Relaxed structures from a DFT study of CH3CH2CH3 adsorbed on Si-terminated Mo3Si(110)

They can include metastable forms and reference structures, such as a clean host or a free molecule. Learned potentials proposed many of the starting structures, and made any amorphous part.

A slab (C3H8Mo48Si24), relaxed in rev-vdW-DF2 with the first 32 atoms held:
83
Lattice="11.9807 0 0 -3.9936 11.2955 0 0 0 25" pbc="T T F"
Si 5.99 0 6
Si 9.984 1.412 6
Si 1.997 2.824 6
Si 5.99 4.236 6
Si -1.997 5.648 6
Si 1.997 7.06 6
Si 5.99 8.472 6
Si -1.997 9.884 6
Mo 0.499 0.706 6.865
Mo 3.494 0.706 6.865
Mo -0.499 3.53 6.865
Mo 8.486 3.53 6.865
Mo 4.493 6.354 6.865
Mo 7.488 6.354 6.865
Mo 0.499 9.178 6.865
Mo 3.494 9.178 6.865
Mo 7.987 0.706 7.729
Mo 5.99 2.118 7.729
Mo 3.994 3.53 7.729
Mo 1.997 4.942 7.729
Mo 0 6.354 7.729
Mo -1.997 7.766 7.729
Mo 7.987 9.178 7.729
Mo 5.99 10.589 7.729
Mo 1.498 2.118 8.594
Mo 10.483 2.118 8.594
Mo 6.489 4.942 8.594
Mo 9.485 4.942 8.594
Mo 2.496 7.766 8.594
Mo 5.491 7.766 8.594
Mo -1.498 10.589 8.594
Mo 1.498 10.589 8.594
Si 0.007 0.011 9.441
Si 3.984 1.399 9.437
Si 7.996 2.837 9.438
Si -0.009 4.222 9.437
Si 4.003 5.661 9.438
Si 7.975 7.045 9.438
Si 0.009 8.485 9.438
Si 3.984 9.868 9.438
Mo 9.427 0.618 10.313
Mo 6.549 0.791 10.318
Mo 5.43 3.445 10.318
Mo 2.555 3.614 10.319
Mo 1.438 6.268 10.318
Mo -1.437 6.438 10.317
Mo -2.559 9.093 10.312
Mo 6.55 9.263 10.323
Mo 1.995 0.705 11.162
Mo 0 2.116 11.162
Mo 9.984 3.53 11.161
Mo 7.986 4.94 11.162
Mo 5.99 6.354 11.164
Mo 3.994 7.765 11.164
Mo 1.996 9.176 11.162
Mo 0.001 10.589 11.16
Mo 4.446 2.053 12.105
Mo 7.528 2.183 12.106
Mo 0.454 4.875 12.105
Mo 3.54 5.007 12.105
Mo 8.44 7.698 12.1
Mo -0.451 7.825 12.106
Mo 4.445 10.523 12.1
Mo 7.538 10.661 12.13
Si 6.034 0.062 12.688
Si 9.928 1.353 12.672
Si 2.04 2.885 12.689
Si 5.944 4.172 12.689
Si -1.952 5.709 12.688
Si 1.953 6.995 12.689
Si 6.039 8.54 12.692
Si -2.034 9.81 12.671
H 7.916 11.187 14.51
H 2.167 0.723 15.31
H 0.055 2.275 15.31
C 0.096 0.118 15.595
H 10.441 1.567 15.668
H -2.027 10.285 15.667
C -0.465 1.501 15.898
C -2.41 11.291 15.898
H 7.514 10.639 16.136
H 1.781 0.191 16.963
H -0.336 1.748 16.964

A slab (C3H8Mo48Si24), relaxed in rev-vdW-DF2 with the first 32 atoms held:
83
Lattice="11.9807 0 0 -3.9936 11.2955 0 0 0 25" pbc="T T F"
Si 5.99 0 6
Si 9.984 1.412 6
Si 1.997 2.824 6
Si 5.99 4.236 6
Si -1.997 5.648 6
Si 1.997 7.06 6
Si 5.99 8.472 6
Si -1.997 9.884 6
Mo 0.499 0.706 6.865
Mo 3.494 0.706 6.865
Mo -0.499 3.53 6.865
Mo 8.486 3.53 6.865
Mo 4.493 6.354 6.865
Mo 7.488 6.354 6.865
Mo 0.499 9.178 6.865
Mo 3.494 9.178 6.865
Mo 7.987 0.706 7.729
Mo 5.99 2.118 7.729
Mo 3.994 3.53 7.729
Mo 1.997 4.942 7.729
Mo 0 6.354 7.729
Mo -1.997 7.766 7.729
Mo 7.987 9.178 7.729
Mo 5.99 10.589 7.729
Mo 1.498 2.118 8.594
Mo 10.483 2.118 8.594
Mo 6.489 4.942 8.594
Mo 9.485 4.942 8.594
Mo 2.496 7.766 8.594
Mo 5.491 7.766 8.594
Mo -1.498 10.589 8.594
Mo 1.498 10.589 8.594
Si 0.01 0.013 9.437
Si 3.986 1.401 9.441
Si 7.997 2.84 9.438
Si -0.009 4.223 9.438
Si 4.005 5.662 9.438
Si 7.978 7.046 9.438
Si 0.009 8.485 9.437
Si 3.984 9.871 9.438
Mo 9.425 0.621 10.317
Mo 6.548 0.794 10.312
Mo 5.431 3.444 10.323
Mo 2.559 3.614 10.312
Mo 1.437 6.27 10.317
Mo -1.438 6.44 10.318
Mo -2.555 9.094 10.319
Mo 6.55 9.262 10.318
Mo 1.998 0.707 11.162
Mo 0 2.118 11.16
Mo 9.985 3.532 11.162
Mo 7.987 4.942 11.164
Mo 5.991 6.354 11.164
Mo 3.995 7.767 11.162
Mo 1.997 9.177 11.16
Mo 0.001 10.591 11.162
Mo 4.443 2.047 12.13
Mo 7.536 2.184 12.1
Mo 0.451 4.882 12.106
Mo 3.541 5.009 12.1
Mo 8.44 7.7 12.105
Mo -0.453 7.832 12.105
Mo 4.453 10.524 12.106
Mo 7.535 10.655 12.105
Si 6.047 0.059 12.672
Si 9.941 1.349 12.688
Si 2.034 2.897 12.671
Si 5.942 4.168 12.692
Si -1.952 5.713 12.689
Si 1.952 6.998 12.688
Si 6.037 8.535 12.689
Si -2.04 9.822 12.689
H 4.068 1.518 14.506
H 1.842 0.669 15.319
H -0.026 10.431 15.312
C 3.909 1.293 15.593
H 2.029 2.405 15.671
H 1.564 11.154 15.66
C 2.422 1.403 15.902
C 0.49 11.211 15.896
H 4.474 2.074 16.129
H 2.231 1.208 16.97
H 0.37 10.966 16.963

A slab (C3H8Mo48Si24), relaxed in rev-vdW-DF2 with the first 32 atoms held:
83
Lattice="11.9807 0 0 -3.9936 11.2955 0 0 0 25" pbc="T T F"
Si 5.99 0 6
Si 9.984 1.412 6
Si 1.997 2.824 6
Si 5.99 4.236 6
Si -1.997 5.648 6
Si 1.997 7.06 6
Si 5.99 8.472 6
Si -1.997 9.884 6
Mo 0.499 0.706 6.865
Mo 3.494 0.706 6.865
Mo -0.499 3.53 6.865
Mo 8.486 3.53 6.865
Mo 4.493 6.354 6.865
Mo 7.488 6.354 6.865
Mo 0.499 9.178 6.865
Mo 3.494 9.178 6.865
Mo 7.987 0.706 7.729
Mo 5.99 2.118 7.729
Mo 3.994 3.53 7.729
Mo 1.997 4.942 7.729
Mo 0 6.354 7.729
Mo -1.997 7.766 7.729
Mo 7.987 9.178 7.729
Mo 5.99 10.589 7.729
Mo 1.498 2.118 8.594
Mo 10.483 2.118 8.594
Mo 6.489 4.942 8.594
Mo 9.485 4.942 8.594
Mo 2.496 7.766 8.594
Mo 5.491 7.766 8.594
Mo -1.498 10.589 8.594
Mo 1.498 10.589 8.594
Si 0.007 0.009 9.443
Si 3.984 1.399 9.436
Si 7.997 2.836 9.438
Si -0.009 4.222 9.436
Si 4.003 5.661 9.437
Si 7.976 7.046 9.438
Si 0.008 8.485 9.438
Si 3.985 9.869 9.438
Mo 9.43 0.619 10.314
Mo 6.549 0.791 10.317
Mo 5.43 3.445 10.317
Mo 2.556 3.614 10.318
Mo 1.438 6.268 10.317
Mo -1.437 6.438 10.317
Mo -2.559 9.097 10.315
Mo 6.55 9.263 10.322
Mo 1.996 0.706 11.163
Mo 0.001 2.117 11.162
Mo 9.985 3.531 11.16
Mo 7.986 4.939 11.161
Mo 5.989 6.352 11.162
Mo 3.993 7.764 11.162
Mo 1.995 9.175 11.161
Mo 0.001 10.591 11.16
Mo 4.446 2.053 12.104
Mo 7.528 2.182 12.106
Mo 0.453 4.876 12.104
Mo 3.541 5.007 12.103
Mo 8.438 7.694 12.095
Mo -0.452 7.825 12.107
Mo 4.442 10.519 12.095
Mo 7.537 10.659 12.141
Si 6.034 0.062 12.688
Si 9.926 1.354 12.674
Si 2.04 2.887 12.688
Si 5.944 4.172 12.688
Si -1.953 5.709 12.687
Si 1.952 6.995 12.689
Si 6.037 8.537 12.69
Si -2.032 9.81 12.677
H 7.637 10.908 14.396
H 1.42 1.125 15.304
H -0.182 1.888 15.443
C 7.757 11.01 15.511
H 9.698 0.361 15.825
C 0.44 1.05 15.798
H -3.564 10.172 15.791
H 5.922 9.891 15.882
C 6.385 10.853 16.149
H 0.594 1.181 16.881
H 6.463 10.9 17.246

A slab (C3H8Mo48Si24), relaxed in rev-vdW-DF2 with the first 32 atoms held:
83
Lattice="11.9807 0 0 -3.9936 11.2955 0 0 0 25" pbc="T T F"
Si 5.99 0 6
Si 9.984 1.412 6
Si 1.997 2.824 6
Si 5.99 4.236 6
Si -1.997 5.648 6
Si 1.997 7.06 6
Si 5.99 8.472 6
Si -1.997 9.884 6
Mo 0.499 0.706 6.865
Mo 3.494 0.706 6.865
Mo -0.499 3.53 6.865
Mo 8.486 3.53 6.865
Mo 4.493 6.354 6.865
Mo 7.488 6.354 6.865
Mo 0.499 9.178 6.865
Mo 3.494 9.178 6.865
Mo 7.987 0.706 7.729
Mo 5.99 2.118 7.729
Mo 3.994 3.53 7.729
Mo 1.997 4.942 7.729
Mo 0 6.354 7.729
Mo -1.997 7.766 7.729
Mo 7.987 9.178 7.729
Mo 5.99 10.589 7.729
Mo 1.498 2.118 8.594
Mo 10.483 2.118 8.594
Mo 6.489 4.942 8.594
Mo 9.485 4.942 8.594
Mo 2.496 7.766 8.594
Mo 5.491 7.766 8.594
Mo -1.498 10.589 8.594
Mo 1.498 10.589 8.594
Si 0.008 0.011 9.441
Si 3.984 1.399 9.437
Si 7.996 2.837 9.438
Si -0.009 4.222 9.437
Si 4.003 5.662 9.438
Si 7.976 7.046 9.438
Si 0.009 8.485 9.438
Si 3.984 9.868 9.438
Mo 9.426 0.619 10.312
Mo 6.549 0.791 10.317
Mo 5.43 3.445 10.318
Mo 2.555 3.614 10.318
Mo 1.438 6.268 10.318
Mo -1.438 6.438 10.318
Mo -2.559 9.094 10.313
Mo 6.55 9.264 10.323
Mo 1.995 0.705 11.161
Mo -0.001 2.116 11.161
Mo 9.984 3.53 11.161
Mo 7.986 4.941 11.162
Mo 5.99 6.354 11.164
Mo 3.994 7.765 11.164
Mo 1.996 9.176 11.162
Mo 0 10.59 11.161
Mo 4.446 2.053 12.105
Mo 7.528 2.183 12.106
Mo 0.453 4.876 12.105
Mo 3.54 5.007 12.105
Mo 8.44 7.699 12.101
Mo -0.451 7.825 12.106
Mo 4.445 10.524 12.1
Mo 7.538 10.661 12.129
Si 6.034 0.063 12.688
Si 9.927 1.353 12.672
Si 2.04 2.886 12.688
Si 5.944 4.173 12.689
Si -1.952 5.709 12.688
Si 1.952 6.995 12.689
Si 6.038 8.54 12.692
Si -2.034 9.811 12.673
H 7.933 11.231 14.52
H 2.149 0.889 15.283
H -0.039 2.332 15.292
C 0.114 0.182 15.6
H 10.39 1.549 15.68
H -1.951 10.447 15.656
C 1.61 0.139 15.884
C -0.511 1.54 15.896
H 7.579 10.683 16.158
H 1.811 0.354 16.946
H -0.381 1.805 16.957

A slab (C3H8Mo48Si24), relaxed in rev-vdW-DF2 with the first 32 atoms held:
83
Lattice="11.9807 0 0 -3.9936 11.2955 0 0 0 25" pbc="T T F"
Si 5.99 0 6
Si 9.984 1.412 6
Si 1.997 2.824 6
Si 5.99 4.236 6
Si -1.997 5.648 6
Si 1.997 7.06 6
Si 5.99 8.472 6
Si -1.997 9.884 6
Mo 0.499 0.706 6.865
Mo 3.494 0.706 6.865
Mo -0.499 3.53 6.865
Mo 8.486 3.53 6.865
Mo 4.493 6.354 6.865
Mo 7.488 6.354 6.865
Mo 0.499 9.178 6.865
Mo 3.494 9.178 6.865
Mo 7.987 0.706 7.729
Mo 5.99 2.118 7.729
Mo 3.994 3.53 7.729
Mo 1.997 4.942 7.729
Mo 0 6.354 7.729
Mo -1.997 7.766 7.729
Mo 7.987 9.178 7.729
Mo 5.99 10.589 7.729
Mo 1.498 2.118 8.594
Mo 10.483 2.118 8.594
Mo 6.489 4.942 8.594
Mo 9.485 4.942 8.594
Mo 2.496 7.766 8.594
Mo 5.491 7.766 8.594
Mo -1.498 10.589 8.594
Mo 1.498 10.589 8.594
Si 0.008 0.013 9.438
Si 3.985 1.397 9.438
Si 7.994 2.833 9.443
Si -0.01 4.223 9.436
Si 4.003 5.66 9.438
Si 7.978 7.046 9.436
Si 0.01 8.485 9.437
Si 3.983 9.87 9.438
Mo 9.421 0.625 10.314
Mo 6.55 0.791 10.323
Mo 5.436 3.443 10.315
Mo 2.556 3.615 10.317
Mo 1.437 6.269 10.317
Mo -1.438 6.438 10.318
Mo -2.556 9.092 10.317
Mo 6.55 9.262 10.317
Mo 1.995 0.704 11.161
Mo 0.001 2.119 11.16
Mo 9.983 3.531 11.162
Mo 7.988 4.941 11.163
Mo 5.991 6.355 11.16
Mo 3.992 7.763 11.161
Mo 1.996 9.176 11.162
Mo -0.001 10.588 11.162
Mo 4.442 2.048 12.095
Mo 7.538 2.188 12.141
Mo 0.452 4.876 12.104
Mo 3.534 5.006 12.107
Mo 8.441 7.7 12.104
Mo -0.453 7.831 12.103
Mo 4.444 10.518 12.094
Mo 7.535 10.649 12.106
Si 6.037 0.066 12.691
Si 9.949 1.339 12.673
Si 2.04 2.886 12.687
Si 5.933 4.178 12.677
Si -1.952 5.71 12.688
Si 1.951 6.996 12.689
Si 6.035 8.533 12.688
Si -2.042 9.818 12.688
H 7.764 2.374 14.393
H 8.305 4.643 15.291
H 9.713 3.563 15.436
C 7.799 2.532 15.508
H 9.315 1.007 15.836
H 6.753 2.738 15.786
C 8.683 3.738 15.79
H 7.647 0.389 15.882
C 8.286 1.243 16.152
H 8.729 3.939 16.871
H 8.284 1.337 17.249
